Relaxed structures: Rb2CrCl2Br2

In Rb2CrCl2Br2, the spins of the Cr atoms were started parallel, alternating in sign from one plane of Cr to the next, or absent. Indices refer to the conventional cell of the ordered crystal (I4/mmm). The atoms, the lattice and the sizes of the moments relaxed in each state.

Rb2CrCl2Br2 (I4/mmm), spins ferromagnetic, relaxed in PBEsol (VASP):
{"group": "I4/mmm", "cell": {"a": 4.966, "c": 16.604}, "sites": [["Br", "4e", 0, 0, 0.1558], ["Cl", "4c", 0, 0.5, 0], ["Cr", "2a", 0, 0, 0], ["Rb", "4e", 0, 0, 0.3638]]}

Rb2CrCl2Br2 (I4/mmm), spins alternating (001) planes, relaxed in PBEsol (VASP):
{"group": "I4/mmm", "cell": {"a": 4.971, "c": 16.571}, "sites": [["Br", "4e", 0, 0, 0.1556], ["Cl", "4c", 0, 0.5, 0], ["Cr", "2a", 0, 0, 0], ["Rb", "4e", 0, 0, 0.3641]]}

Rb2CrCl2Br2 (started in I4/mmm), spins alternating (110) planes, relaxed in PBEsol (VASP):
{"group": "Fmmm", "cell": {"a": 7.063, "b": 7.064, "c": 16.476}, "sites": [["Br", "8i", 0, 0, 0.1555], ["Cl", "8e", 0.25, 0.25, 0], ["Cr", "4a", 0, 0, 0], ["Rb", "8i", 0, 0, 0.3651]]}

Rb2CrCl2Br2 (started in I4/mmm), spins alternating (101) planes, relaxed in PBEsol (VASP):
{"group": "C2/m", "cell": {"a": 17.342, "b": 4.962, "c": 4.957, "beta": 106.54}, "sites": [["Br", "4i", 0.156, 0, 0.1552], ["Cl", "2b", 0, 0.5, 0], ["Cl", "2c", 0, 0, 0.5], ["Cr", "2a", 0, 0, 0], ["Rb", "4i", 0.1363, 0.5, 0.6358]]}

Rb2CrCl2Br2 (I4/mmm), no spin, relaxed in PBEsol (VASP):
{"group": "I4/mmm", "cell": {"a": 4.743, "c": 16.744}, "sites": [["Br", "4e", 0, 0, 0.154], ["Cl", "4c", 0, 0.5, 0], ["Cr", "2a", 0, 0, 0], ["Rb", "4e", 0, 0, 0.3613]]}
